Relaxed surfaces of Co4Al13 (C2/m)

Miller indices refer to the conventional cell with roughly a = 15.1 Å, b = 8.2 Å, c = 12.4 Å, beta = 107.8°. A slab's termination, or an adsorbate's site, needn't be the most stable one. Unless it was free, the lattice is the bulk crystal's, which may come from another functional.

A (010) slab (117 Al and 36 Co atoms), relaxed in r2SCAN:
153
Lattice="12.2931 0 0 4.5815 14.3137 0 0 0 26.6513" pbc="T T F"
Co 10.347 2.659 7.282
Co 6.528 11.655 7.282
Al 8.437 7.157 7.434
Al 10.287 0.309 7.577
Al 12.579 1.963 7.558
Al 8.948 4.538 7.611
Al 7.926 9.776 7.611
Al 4.295 12.351 7.558
Al 6.587 14.005 7.577
Al 8.133 1.94 7.714
Al 8.742 12.374 7.714
Al 11.644 4.573 7.757
Al 5.23 9.74 7.757
Al 5.378 5.923 9.129
Al 11.496 8.391 9.129
Al 4.241 0.308 9.156
Al 4.22 2.882 9.196
Al 6.853 3.722 9.226
Al 1.529 3.798 9.218
Al 2.9 6.068 9.242
Al 13.975 8.245 9.242
Al 15.345 10.515 9.218
Al 10.021 10.591 9.226
Al 12.655 11.432 9.196
Al 12.633 14.006 9.156
Al 0 0 9.344
Co 2.051 1.484 9.263
Co 14.824 12.829 9.263
Co 6.392 1.459 9.386
Co 7.781 5.872 9.388
Co 12.758 6.01 9.369
Al 10.237 6.228 9.39
Al 6.638 8.086 9.39
Co 4.116 8.304 9.369
Co 9.093 8.441 9.388
Co 10.482 12.855 9.386
Al 10.456 2.441 9.455
Al 6.418 11.873 9.455
Al 8.094 1.891 11.003
Al 12.668 1.977 11.038
Co 4.189 4.59 11.022
Co 12.685 9.724 11.022
Al 4.206 12.336 11.038
Al 8.781 12.423 11.003
Al 10.225 0.091 11.134
Al 8.956 4.507 11.069
Al 11.718 4.637 11.075
Al 5.157 9.677 11.075
Al 7.918 9.806 11.069
Al 6.65 14.223 11.134
Al 6.147 0 11.3
Al 4.34 7.015 11.441
Al 8.437 7.157 11.35
Al 12.534 7.299 11.441
Al 2.873 2.561 11.519
Al 5.607 2.645 11.519
Al 6.477 5.3 11.538
Al 10.397 9.014 11.538
Al 11.268 11.669 11.519
Al 14.002 11.753 11.519
Al 1.93 5.198 11.558
Al 14.944 9.116 11.558
Co 10.403 2.569 11.761
Co 6.471 11.745 11.761
Al 4.337 1.004 13.326
Al 11.643 1.06 13.326
Co 1.809 1.205 13.326
Al 9.134 1.216 13.326
Co 6.747 1.296 13.326
Al 12.982 3.401 13.326
Al 7.639 3.474 13.326
Al 10.336 4.394 13.326
Al 4.189 4.752 13.326
Co 8.208 5.739 13.326
Co 12.573 5.728 13.326
Al 10.453 6.925 13.326
Al 2.291 7.157 13.326
Al 6.422 7.389 13.326
Co 4.301 8.585 13.326
Co 8.667 8.574 13.326
Al 12.686 9.561 13.326
Al 6.539 9.92 13.326
Al 9.236 10.84 13.326
Al 3.892 10.913 13.326
Co 10.128 13.017 13.326
Al 7.741 13.098 13.326
Co 15.066 13.109 13.326
Al 5.231 13.254 13.326
Al 12.538 13.309 13.326
Co 10.403 2.569 14.89
Co 6.471 11.745 14.89
Al 2.873 2.561 15.132
Al 5.607 2.645 15.132
Al 1.93 5.198 15.093
Al 6.477 5.3 15.113
Al 10.397 9.014 15.113
Al 14.944 9.116 15.093
Al 11.268 11.669 15.132
Al 14.002 11.753 15.132
Al 4.34 7.015 15.211
Al 12.534 7.299 15.211
Al 8.437 7.157 15.301
Al 6.147 0 15.351
Al 10.225 0.091 15.517
Al 6.65 14.223 15.517
Al 8.094 1.891 15.648
Al 12.668 1.977 15.613
Al 8.956 4.507 15.582
Co 4.189 4.59 15.63
Al 11.718 4.637 15.576
Al 5.157 9.677 15.576
Co 12.685 9.724 15.63
Al 7.918 9.806 15.582
Al 4.206 12.336 15.613
Al 8.781 12.423 15.648
Al 10.456 2.441 17.196
Al 6.418 11.873 17.196
Al 0 0 17.307
Co 6.392 1.459 17.265
Co 7.781 5.872 17.263
Co 12.758 6.01 17.282
Al 10.237 6.228 17.261
Al 6.638 8.086 17.261
Co 4.116 8.304 17.282
Co 9.093 8.441 17.263
Co 10.482 12.855 17.265
Co 2.051 1.484 17.388
Al 6.853 3.722 17.425
Al 1.529 3.798 17.433
Al 2.9 6.068 17.409
Al 13.975 8.245 17.409
Al 15.345 10.515 17.433
Al 10.021 10.591 17.425
Co 14.824 12.829 17.388
Al 4.241 0.308 17.495
Al 4.22 2.882 17.455
Al 5.378 5.923 17.522
Al 11.496 8.391 17.522
Al 12.655 11.432 17.455
Al 12.633 14.006 17.495
Al 8.133 1.94 18.937
Al 11.644 4.573 18.895
Al 5.23 9.74 18.895
Al 8.742 12.374 18.937
Al 8.948 4.538 19.041
Al 7.926 9.776 19.041
Al 10.287 0.309 19.074
Al 12.579 1.963 19.094
Al 4.295 12.351 19.094
Al 6.587 14.005 19.074
Al 8.437 7.157 19.218
Co 10.347 2.659 19.37
Co 6.528 11.655 19.37

A (001) slab (39 Al and 12 Co atoms), relaxed in r2SCAN with the first 18 atoms held:
51
Lattice="8.1267 0 0 -4.0634 7.5145 0 0 0 25.2906" pbc="T T F"
Al 0 0 10.398
Al 1.773 1.985 10.654
Al 6.354 1.985 10.654
Al 4.063 3.491 10.662
Al 4.063 0.859 11.357
Co 0 5.834 11.747
Co 4.063 5.514 11.86
Al -1.794 4.21 12.365
Al 1.794 4.21 12.365
Al -2.178 6.985 12.407
Al 2.178 6.985 12.407
Al 0 1.729 12.898
Co 2.252 1.838 12.988
Co 5.874 1.838 12.988
Al 4.063 3.368 13.518
Al 4.063 0.354 13.786
Al 0 5.319 14.224
Al 4.063 5.899 14.263
Al 0 7.038 6.933
Al 0 3.915 7.361
Al 4.063 5.722 7.724
Co -1.642 5.605 7.946
Co 1.642 5.605 7.946
Al 1.894 0.494 8.289
Al 6.233 0.494 8.289
Al 2.355 3.266 8.314
Al 5.772 3.266 8.314
Co 0 1.953 8.968
Co 4.063 1.7 9.126
Al 0 6.739 9.455
Al 0 4.082 10.023
Al -2.271 5.537 10.161
Al 2.271 5.537 10.161
Al 1.759 0.51 15.003
Al 6.367 0.51 15.003
Al 1.831 3.238 14.975
Al 6.295 3.238 14.975
Co 4.063 4.188 16.018
Co 0 7.048 16.041
Al -2.03 5.623 16.2
Al 2.03 5.623 16.2
Al 4.063 1.866 16.272
Co 0 4.2 16.382
Co 4.063 7.044 16.416
Al 0 1.872 16.751
Al 2.134 0.382 17.674
Al 5.992 0.382 17.674
Al 2.131 3.344 17.661
Al 5.996 3.344 17.661
Al 4.063 5.399 18.163
Al 0 5.805 18.174

A (11-1) slab (78 Al and 24 Co atoms), relaxed in r2SCAN:
102
Lattice="8.5428 0 0 1.3809 12.8791 0 0 0 26.9602" pbc="T T F"
Al 4.922 1.95 7.227
Al 1.162 3.64 7.324
Al 2.883 11.114 7.264
Al 0.523 0.975 7.72
Co 8.087 5.29 7.743
Al 7.103 3.172 7.881
Al 6.997 9.729 8.048
Al 8.953 11.606 8.017
Al 3.129 8.542 8.075
Co 2.736 2.025 8.159
Al 6.236 12.346 8.191
Al 1.63 6.272 8.252
Al 3.593 4.203 8.4
Co 4.774 10.427 8.492
Al 5.877 5.684 8.598
Co 9.35 9.307 8.678
Co 6.764 0.904 8.752
Al 7.862 7.397 9.044
Al 3.911 12.759 9.331
Co 3.699 6.325 9.522
Al 5.216 8.295 9.544
Al 4.559 1.967 9.812
Al 8.166 4.878 9.945
Al 2.697 10.452 9.878
Al 1.516 2.547 9.976
Al 1.382 12.842 10.229
Al 1.839 7.959 10.428
Al 8.44 10.181 10.552
Al 7.174 2.367 10.697
Al 5.345 10.959 10.696
Al 7.326 12.853 10.827
Al 4.696 4.563 10.962
Co 6.178 6.582 10.977
Al 2.034 5.416 11.117
Co 3.127 11.946 11.744
Co 0.539 3.543 11.765
Al 8.287 6.975 11.883
Al 3.977 7.173 11.861
Al 3.519 0.562 12.023
Co 5.108 2.394 12.188
Al 6.94 4.644 12.222
Al 6.177 8.771 12.171
Co 7.241 10.985 12.32
Al 0.867 1.27 12.43
Al 2.796 9.676 12.545
Al 2.842 3.289 12.677
Al 9.49 11.85 12.821
Co 1.768 7.456 12.932
Al 8.662 9.263 13.335
Al 5.015 10.848 13.345
Al 5.867 0.44 13.459
Al 7.353 2.539 13.502
Al 1.044 5.009 13.615
Al 5.939 6.594 13.625
Co 4.29 8.401 14.029
Al 5.111 4.007 14.139
Al 3.216 12.568 14.283
Al 3.262 6.182 14.415
Al 3.811 1.709 14.53
Co 7.36 4.873 14.641
Al 7.661 11.214 14.738
Co 8.112 0.584 14.772
Al 8.424 7.087 14.79
Al 1.159 2.417 14.937
Al 2.081 8.684 15.099
Al 6.313 8.882 15.077
Co 2.932 3.912 15.216
Co 5.519 12.315 15.196
Al 4.024 10.442 15.843
Co 8.423 9.276 15.984
Al 1.362 11.295 15.998
Al 7.274 3.005 16.133
Al 6.046 0.611 16.263
Al 0.714 4.898 16.264
Al 6.161 5.677 16.408
Al 4.219 7.898 16.532
Al 4.676 3.016 16.731
Al 3.161 0.431 16.984
Al 6.434 10.979 17.015
Al 0.118 1.012 17.148
Al 3.361 5.406 17.082
Al 0.842 7.563 17.416
Co 2.359 9.532 17.439
Al 2.147 3.099 17.629
Al 6.739 8.461 17.916
Co 6.456 2.075 18.208
Co 5.251 6.55 18.282
Al 8.724 10.174 18.362
Co 1.285 5.431 18.468
Al 2.465 11.654 18.561
Al 4.428 9.585 18.709
Co 1.942 0.954 18.801
Al 8.365 3.511 18.769
Al 5.648 4.251 18.943
Al 7.603 6.128 18.912
Al 2.929 7.316 18.885
Al 7.498 12.686 19.08
Al 4.155 2.003 19.24
Co 6.514 10.567 19.218
Al 4.896 12.217 19.636
Al 8.298 1.028 19.733
Al 3.175 4.743 19.696

A (100) slab (78 Al and 24 Co atoms), relaxed in r2SCAN:
102
Lattice="8.1267 0 0 0 12.2931 0 0 0 28.1673" pbc="T T F"
Al 0 11.925 6.774
Al 0 2.447 6.929
Al 4.063 5.678 7.628
Al 4.063 11.795 7.564
Al 1.871 4.292 7.895
Al 6.256 4.292 7.895
Al 1.857 6.983 8.228
Al 6.27 6.983 8.228
Al 2.229 9.527 8.183
Al 5.898 9.527 8.183
Co 1.859 11.824 8.158
Co 6.268 11.824 8.158
Al 2.502 1.788 8.409
Al 5.625 1.788 8.409
Co 4.063 7.938 8.983
Al 0 0.844 9.138
Co 4.063 3.538 9.087
Co 0 3.232 9.246
Al 0 10.534 9.22
Co 0 8.062 9.404
Al 0 5.579 9.54
Al 4.063 10.29 10.027
Al 4.063 5.799 10.185
Al 2.034 3.75 10.492
Al 6.093 3.75 10.492
Al 2.098 12.13 10.464
Al 6.029 12.13 10.464
Al 2.252 8.07 10.627
Al 5.875 8.07 10.627
Al 4.063 1.87 10.864
Al 0 2.005 11.432
Al 0 9.394 11.563
Al 0 6.909 11.75
Co 0 4.441 11.817
Co 0 11.819 11.763
Co 4.063 4.087 11.957
Co 4.063 12.016 11.954
Al 2.296 5.782 12.341
Al 5.831 5.782 12.341
Al 2.368 10.331 12.399
Al 5.759 10.331 12.399
Al 4.063 8.028 13.038
Co 1.819 8.091 13.037
Co 6.307 8.091 13.037
Al 1.804 0.549 13.085
Al 6.323 0.549 13.085
Al 1.804 3.317 13.155
Al 6.323 3.317 13.155
Al 4.063 1.935 13.513
Al 0 10.787 13.907
Al 0 5.304 13.975
Al 4.063 4.699 14.192
Al 4.063 11.509 14.261
Al 0 8.068 14.654
Al 2.259 6.685 15.012
Al 5.867 6.685 15.012
Co 2.244 1.911 15.13
Co 5.883 1.911 15.13
Al 0 1.974 15.129
Al 2.259 9.454 15.082
Al 5.867 9.454 15.082
Al 1.767 4.22 15.826
Al 6.359 4.22 15.826
Al 1.695 11.965 15.768
Al 6.431 11.965 15.768
Co 0 5.916 16.211
Co 0 10.28 16.214
Al 4.063 3.093 16.417
Co 4.063 5.562 16.351
Co 4.063 10.476 16.404
Al 4.063 0.608 16.605
Al 4.063 7.998 16.735
Al 0 8.132 17.304
Al 1.812 1.933 17.54
Al 6.315 1.933 17.54
Al 2.029 6.252 17.675
Al 6.097 6.252 17.675
Al 1.965 10.165 17.704
Al 6.161 10.165 17.704
Al 0 4.203 17.983
Al 0 12.005 18.141
Al 4.063 4.423 18.628
Co 4.063 1.94 18.763
Co 4.063 6.77 18.922
Al 4.063 11.762 18.947
Al 4.063 9.158 19.03
Co 0 6.464 19.08
Co 0 2.065 19.184
Al 1.562 8.214 19.759
Al 6.565 8.214 19.759
Al 2.206 3.02 19.939
Al 5.92 3.02 19.939
Al 1.835 0.475 19.984
Al 6.292 0.475 19.984
Co 2.204 10.471 20.009
Co 5.922 10.471 20.009
Al 2.193 5.711 20.272
Al 5.934 5.711 20.272
Al 0 4.325 20.539
Al 0 10.501 20.603
Al 4.063 7.556 21.238
Al 4.063 10.371 21.393

A (20-1) slab (78 Al and 24 Co atoms), relaxed in r2SCAN with the first 41 atoms held:
102
Lattice="8.1267 0 0 4.0634 12.2991 0 0 0 28.238" pbc="T T F"
Al 8.127 6.814 11.353
Co 8.127 9.219 11.722
Al 8.127 1.7 11.824
Co 8.127 4.36 11.797
Co 4.063 4.739 11.91
Co 4.063 9.228 12.062
Al 2.269 3.02 12.333
Al 5.858 3.02 12.333
Al 6.354 10.849 12.263
Al 9.9 10.849 12.263
Al 6.241 8.248 12.956
Al 10.013 8.248 12.956
Co 1.811 0.727 13.118
Co 6.316 0.727 13.118
Al 6.392 5.5 13.143
Al 9.861 5.5 13.143
Al 4.063 0.608 13.194
Al 4.063 6.664 13.373
Al 4.063 11.174 13.551
Al 8.127 3.581 13.986
Al 8.127 9.997 14.075
Al 4.063 4.115 14.163
Al 4.063 8.821 14.598
Al 8.127 1.032 14.776
Al 2.329 2.196 15.006
Al 5.798 2.196 15.006
Co 5.874 6.969 15.031
Co 10.379 6.969 15.031
Al 8.127 7.088 14.955
Al 6.241 11.747 15.194
Al 10.013 11.747 15.194
Al 1.794 4.676 15.816
Al 6.332 4.676 15.816
Al 6.354 9.146 15.886
Al 9.9 9.146 15.886
Co 4.063 10.767 16.087
Co 8.127 2.957 16.239
Al 4.063 5.996 16.325
Co 4.063 3.336 16.353
Co 8.127 10.776 16.427
Al 4.063 0.882 16.796
Al 8.127 7.537 7.129
Al 8.127 11.003 7.435
Al 4.063 3.167 7.53
Al 4.063 9.227 7.674
Al 1.86 4.514 7.935
Al 6.267 4.514 7.935
Co 6.466 9.29 8.018
Co 9.787 9.29 8.018
Al 1.9 1.838 8.243
Al 6.227 1.838 8.243
Al 2.348 7.036 8.484
Al 5.778 7.036 8.484
Al 5.699 11.509 8.459
Al 10.555 11.509 8.459
Co 4.063 0.823 8.917
Co 4.063 5.311 9.063
Co 8.127 5.726 9.063
Co 8.127 0.829 9.322
Al 8.127 8.332 9.447
Al 8.127 3.261 9.589
Al 8.127 10.945 10.05
Al 4.063 3.029 10.119
Al 5.812 9.191 10.312
Al 10.442 9.191 10.312
Al 2.033 5.069 10.489
Al 6.094 5.069 10.489
Al 2.274 0.778 10.658
Al 5.853 0.778 10.658
Al 4.063 7.028 10.789
Al 4.063 11.334 10.792
Al 4.063 8.657 17.345
Al 8.127 0.663 17.361
Al 6.335 6.88 17.489
Al 9.918 6.88 17.489
Al 2.033 2.604 17.657
Al 6.094 2.604 17.657
Al 5.803 10.815 17.849
Al 10.45 10.815 17.849
Al 8.127 4.671 18.017
Al 8.127 9.065 18.086
Al 4.063 4.465 18.569
Al 8.127 11.68 18.701
Co 4.063 6.885 18.858
Co 4.063 1.996 19.074
Co 8.127 2.401 19.104
Co 8.127 6.886 19.214
Al 5.824 8.511 19.556
Al 10.43 8.511 19.556
Al 1.648 0.635 19.707
Al 6.479 0.635 19.707
Al 2.159 5.905 20.03
Al 5.968 5.905 20.03
Co 6.509 10.717 20.145
Co 9.745 10.717 20.145
Al 2.207 3.182 20.197
Al 5.92 3.182 20.197
Al 8.127 4.535 20.595
Al 4.063 10.51 20.59
Al 8.127 8.964 20.733
Al 4.063 0.244 20.996
Al 4.063 7.565 21.395

A (110) slab (78 Al and 24 Co atoms), relaxed in r2SCAN with the first 44 atoms held:
102
Lattice="8.5428 0 0 -3.2964 11.8429 0 0 0 28.3129" pbc="T T F"
Al -0.393 4.25 11.288
Al -2.393 11.719 11.376
Al 3.003 7.981 11.719
Co 5.132 0.915 11.809
Co 3.709 5.669 11.754
Al 2.558 10.418 11.848
Al 4.679 3.401 11.939
Co 0.546 2.131 12.075
Al -0.658 6.76 12.141
Al -1.469 9.361 12.094
Al 2.85 1.406 12.698
Al 2.038 4.007 12.651
Co 0.835 8.636 12.716
Al 7.365 0.349 12.944
Al 5.245 7.366 12.852
Co 6.215 5.098 13.037
Co 4.791 9.852 12.983
Al 6.921 2.786 13.072
Al 0.478 10.891 13.415
Al 1.774 6.517 13.503
Al -0.274 4.836 14.121
Al -2.158 11.316 14.077
Al 3.996 5.115 14.161
Al 2.743 8.993 14.236
Al 5.109 1.197 14.343
Al 1.03 2.305 14.449
Al -0.14 8.419 14.74
Co 2.917 0.512 15.208
Co 7.366 1.651 15.225
Co 1.77 4.74 15.224
Al 5.367 8.886 15.214
Al 5.934 3.633 15.339
Al 6.178 6.284 15.262
Al 3.971 11.112 15.359
Al 3.256 2.86 15.751
Al 1.381 10.767 15.929
Al 2.802 6.831 16.107
Al 0.124 6.058 16.519
Al -1.209 10.422 16.499
Al 0.691 0.805 16.645
Al -0.12 3.407 16.597
Co 4.289 4.951 16.634
Co -1.308 8.04 16.634
Co 3.141 9.179 16.65
Al 3.457 5.631 7.142
Al 4.717 0.81 7.174
Al 5.008 3.435 7.388
Al 0.436 2.172 7.63
Al 4.452 8.967 7.822
Co 6.74 1.618 8.22
Co 2.746 2.731 8.198
Al 1.376 7.311 8.199
Al 0.594 10.001 8.198
Al 2.403 0.362 8.309
Al 1.23 4.655 8.258
Co 5.526 5.813 8.316
Al 5.09 11.511 8.368
Al 7.143 3.995 8.634
Al -1.765 7.864 8.847
Al 2.63 11.444 9.306
Al 3.897 7.031 9.488
Co 2.588 9.055 9.531
Al 4.627 1.902 9.63
Al 3.765 4.453 9.567
Co -0.397 5.983 9.574
Co -1.566 10.237 9.583
Al 1.742 2.452 10.188
Al 0.335 8.469 10.339
Al 7.262 1.679 10.509
Al 4.816 9.581 10.473
Al 5.934 5.675 10.632
Al 1.642 5.94 10.665
Al 0.232 11.306 10.695
Al 6.189 1.27 17.164
Al 4.956 7.345 17.533
Al 1.014 8.49 17.454
Al 3.306 0.709 17.726
Al 2.131 4.645 17.695
Al 6.32 4.958 17.824
Al 4.944 10.101 17.809
Al 4.293 3.247 18.481
Co -0.068 4.594 18.643
Al 2.29 10.553 18.671
Al -0.698 6.928 18.794
Al -1.193 9.36 18.824
Co -2.048 11.648 18.791
Al 0.948 2.307 19.045
Co 5.235 1.066 19.191
Al 7.559 0.373 19.643
Al 6.762 2.939 19.676
Al 3.36 8.348 19.663
Al 4.161 5.626 19.786
Co 5.681 7.609 19.817
Co 0.985 8.711 19.778
Co 2.35 4.065 19.912
Al 1.462 6.319 20.108
Al 0.187 11.122 20.104
Al 3.263 1.921 20.416
Al 5.47 9.956 20.487
Al 6.721 5.499 20.665
Al 0.331 4.072 21.08
Al -0.827 8.125 21.146

A (310) slab (117 Al and 36 Co atoms), relaxed in r2SCAN with the first 53 atoms held:
153
Lattice="12.2931 0 0 2.2907 14.1357 0 0 0 26.0527" pbc="T T F"
Al 4.173 7.191 10.814
Al 12.293 7.008 11.125
Al 8.12 6.826 11.435
Al 5.605 13.398 11.81
Al 11.931 4.482 11.925
Al 4.2 4.571 11.85
Al 2.881 13.349 11.893
Co 10.387 13.36 11.908
Al 11.48 1.78 12.004
Al 10.219 8.689 11.986
Al 9.174 11.206 12.001
Al 4.732 1.734 12.081
Co 6.757 11.17 12.061
Co 1.906 3.78 12.175
Al 9.412 3.761 12.173
Al 2.074 8.58 12.173
Al 6.147 8.761 12.154
Al 11.641 11.074 12.224
Co 14.09 11.114 12.156
Al 6.688 3.713 12.256
Co 5.91 6.285 12.356
Co 10.291 6.269 12.384
Al 4.313 10.98 12.384
Al 12.655 13.484 12.644
Al 1.945 1.398 12.654
Al 8.093 13.462 12.757
Al 8.149 1.1 13.161
Al 1.854 5.788 13.202
Al 4.2 7.562 13.606
Al 8.058 5.49 13.71
Al 11.931 7.54 13.72
Co 4.092 0.603 14.008
Co 12.004 0.62 13.98
Al 7.98 10.044 13.979
Al 3.314 3.176 14.108
Al 12.945 9.95 14.139
Al 0.59 3.128 14.191
Co 8.096 3.109 14.189
Co 10.497 9.91 14.207
Al 6.147 12.263 14.21
Al 10.219 12.445 14.191
Al 5.27 5.154 14.282
Co 5.536 9.854 14.303
Al 10.364 2.406 14.439
Al 10.815 5.109 14.359
Al 3.119 9.819 14.363
Al 2.074 12.335 14.378
Al 5.802 2.318 14.514
Co 1.906 7.664 14.456
Al 9.412 7.675 14.471
Al 6.688 7.626 14.553
Al 1.882 0.063 14.928
Al 12.293 14.016 15.239
Al 12.172 0.202 6.986
Al 9.029 4.201 7.522
Al 10.41 13.882 7.486
Al 5.642 6.35 7.652
Al 2.078 11.779 7.678
Al 6.403 11.938 7.675
Al 6.742 9.171 7.847
Al 1.775 1.825 7.926
Co 10.416 6.113 7.936
Al 2.958 6.268 7.916
Al 1.788 9.176 7.905
Al 10.041 1.716 7.991
Al 6.302 1.827 7.964
Al 4.359 3.872 8.058
Al 11.645 4.005 8.057
Co 6.713 4.269 8.118
Al 8.896 11.012 8.114
Al 11.834 11.025 8.111
Co 4.255 10.814 8.191
Co 1.895 4.178 8.305
Al 12.709 6.436 8.349
Co 8.28 13.429 8.341
Co 12.606 13.412 8.274
Al 8.128 6.51 8.467
Al 4.287 8.45 8.549
Al 10.444 8.268 8.673
Al 4.186 12.999 8.907
Al 4.193 0.598 9.281
Al 11.917 0.576 9.621
Al 10.345 12.555 9.691
Al 8.039 3.106 9.79
Co 6.413 7.742 9.918
Co 2.019 7.769 9.885
Co 10.392 10.172 10.009
Al 5.621 10.313 10.038
Al 3.143 2.87 10.129
Al 0.647 2.981 10.064
Al 6.171 5.281 10.111
Al 10.191 5.328 10.053
Al 2.923 10.262 10.127
Co 5.582 2.862 10.208
Co 10.505 2.866 10.21
Al 7.541 12.326 10.198
Al 13.167 12.253 10.242
Co 1.932 0.687 10.296
Al 2.022 5.37 10.329
Al 8.122 9.41 10.264
Al 12.67 9.528 10.272
Al 6.667 0.637 10.405
Al 9.403 0.655 10.383
Al 8.11 13.795 15.529
Al 7.996 1.527 16.032
Al 12.847 6.24 15.974
Al 3.322 6.252 15.954
Co 4.424 4.021 16.146
Co 8.084 6.209 16.079
Al 11.43 8.775 16.097
Al 11.925 11.505 16.108
Al 4.179 11.61 16.088
Al 6.861 4.014 16.169
Co 11.781 4.022 16.179
Al 4.753 8.699 16.173
Al 9.374 10.765 16.211
Al 3.832 1.602 16.252
Al 12.11 1.554 16.308
Al 9.356 3.943 16.297
Al 6.679 10.711 16.344
Co 1.913 10.847 16.349
Co 5.881 13.284 16.44
Co 10.272 13.261 16.495
Al 1.966 3.788 16.557
Al 1.92 8.448 16.694
Al 10.322 6.377 16.977
Al 5.797 6.282 17.063
Al 8.03 8.077 17.352
Al 14.161 12.731 17.718
Al 8.016 12.563 17.827
Al 1.879 0.39 17.91
Al 9.596 0.411 18.009
Co 4.032 7.593 18.03
Co 12.102 7.625 17.98
Co 8.112 2.709 18.058
Co 3.293 2.625 18.239
Al 3.407 10.001 18.237
Co 8.117 10.186 18.174
Al 10.637 2.859 18.28
Al 5.646 3.028 18.263
Al 8.038 5.025 18.343
Al 12.724 9.995 18.263
Al 7.043 0.625 18.403
Co 11.882 0.765 18.423
Al 3.714 5.067 18.396
Al 12.29 5.222 18.394
Al 10.47 11.707 18.445
Al 5.523 11.883 18.513
Al 4.368 0.541 18.719
Al 10.229 9.013 18.656
Al 5.911 9.102 18.709
Al 0.955 2.713 18.815
Al 1.912 7.166 18.916

A (11-2) slab (117 Al and 36 Co atoms), relaxed in r2SCAN:
153
Lattice="8.5428 0 0 -2.4846 17.1375 0 0 0 28.26" pbc="T T F"
Al -0.654 4.745 7.053
Al 0.866 12.06 7.246
Al -1.324 13.589 7.155
Al 6.153 8.871 7.397
Co -1.421 11.13 7.501
Co 6.155 6.427 7.635
Al 5.197 15.186 7.558
Co 6.75 0.256 7.745
Al 4.859 11.205 7.716
Al 2.539 15.843 7.685
Al 4.754 1.608 7.854
Al -0.236 7.232 7.913
Al 2.663 9.902 7.882
Al 2.38 2.745 8.017
Al 1.915 5.543 8.032
Al 3.956 7.303 7.975
Al 4.693 4.516 8.12
Al 3.126 13.261 8.258
Al 0.148 16.653 8.383
Co 0.905 14.183 8.524
Al 7.206 2.467 8.598
Al 0.137 9.798 8.56
Co 1.76 7.926 8.945
Al 0.137 0.127 9.032
Co 5.491 13.144 9.114
Co 0.598 3.822 9.203
Al -0.716 12.297 9.304
Al 6.981 5.131 9.37
Co 4.186 9.189 9.648
Al -1.218 14.808 9.721
Al 5.993 0.326 9.874
Al 5.936 7.476 9.851
Al 6.329 10.249 9.902
Co 5.093 2.964 10.194
Al 2.865 4.124 10.292
Al 3.99 11.679 10.345
Al 4.456 14.856 10.289
Al 3.476 1.257 10.433
Al 0.922 5.934 10.421
Al 1.481 12.685 10.392
Al 1.479 15.533 10.415
Al 2.003 9.85 10.55
Al 0.913 2.031 10.708
Al 3.212 7.277 10.796
Al -0.199 8.328 10.791
Co -0.721 16.856 10.932
Al 7.333 3.5 11.228
Co -0.176 10.818 11.168
Al 5.135 5.189 11.374
Al 6.384 12.736 11.384
Co 7.358 6.168 11.53
Al 8.11 0.043 11.929
Co 3.426 16.149 11.885
Al 4.306 9.625 11.981
Al 5.781 1.622 12.104
Co 2.324 11.556 12.327
Co 2.941 5.519 12.438
Al 3.761 3.178 12.566
Al 1.11 4.032 12.589
Al 2.316 14.072 12.609
Al -1.027 15.083 12.576
Al 6.214 7.57 12.834
Al 1.206 16.514 12.83
Al 6.706 10.602 12.948
Al 0.118 12.485 12.929
Al 0.701 6.875 12.964
Al 1.824 1.252 13.063
Al 0.79 9.67 13.092
Al 4.392 12.265 13.135
Co 8.093 2.276 13.228
Al 4.823 14.957 13.42
Al 7.273 4.915 13.521
Al 3.301 7.632 13.637
Co 6.449 13.169 13.796
Al 6.33 0.175 14.031
Co 4.132 1.362 14.108
Al 4.677 5.22 14.13
Co 5.222 9.078 14.152
Al 3.025 10.265 14.229
Co 0.421 14.409 14.464
Al 6.054 2.808 14.624
Al 2.081 5.526 14.739
Al 2.047 12.621 14.84
Co 1.261 8.164 15.032
Al 2.478 15.313 15.125
Al 0.021 0.771 15.168
Al -1.012 9.189 15.197
Al 0.111 3.565 15.296
Al -1.79 15.093 15.331
Al 0.164 16.976 15.312
Al 3.141 2.87 15.426
Al 5.664 11.064 15.43
Al -0.298 6.409 15.671
Al 5.593 7.262 15.694
Al -0.646 12.495 15.684
Al 4.554 13.506 15.651
Co 6.414 4.921 15.822
Co 4.546 16.022 15.933
Al 3.574 8.818 16.156
Al 5.049 0.816 16.279
Al 1.245 10.398 16.331
Co 3.444 11.429 16.375
Co 1.996 4.273 16.73
Al 4.219 5.251 16.886
Al 0.486 14.842 16.876
Al 2.022 6.941 17.032
Co -1.497 16.759 17.092
Co -0.952 10.722 17.328
Al 1.011 2.113 17.469
Al 6.143 3.163 17.465
Al -0.101 8.41 17.552
Al 7.352 0.59 17.71
Al -0.11 4.506 17.839
Al 5.878 9.184 17.827
Al 5.391 12.045 17.845
Al 5.389 14.893 17.868
Al 2.88 15.899 17.915
Al 6.49 6.317 17.968
Al 2.414 12.722 17.971
Co 4.261 7.476 18.066
Al 3.026 0.191 18.358
Al 3.418 2.965 18.409
Al 3.362 10.115 18.386
Al -0.455 12.77 18.539
Co 5.168 1.251 18.612
Al 2.374 5.31 18.89
Al -0.957 15.281 18.956
Co 0.214 6.618 19.057
Co 1.379 14.434 19.146
Al 0.675 10.314 19.228
Co 7.595 2.515 19.315
Al 0.675 0.642 19.7
Al 2.148 7.973 19.662
Co 5.965 13.395 19.736
Al 6.722 10.925 19.877
Al 3.744 14.317 20.002
Al 4.662 5.925 20.14
Al 7.44 4.897 20.228
Al 6.975 7.695 20.243
Al 5.398 3.137 20.285
Al 1.048 3.208 20.347
Al 6.692 0.539 20.378
Al 4.6 8.833 20.406
Co 2.604 10.185 20.515
Al 2.011 16.373 20.544
Co 3.2 4.013 20.625
Al 4.331 11.735 20.575
Al 1.673 12.392 20.702
Co -0.252 16.448 20.759
Al 3.202 1.57 20.863
Al 6.004 15.518 21.014
Al -0.349 13.989 21.105
Al 1.465 5.695 21.207
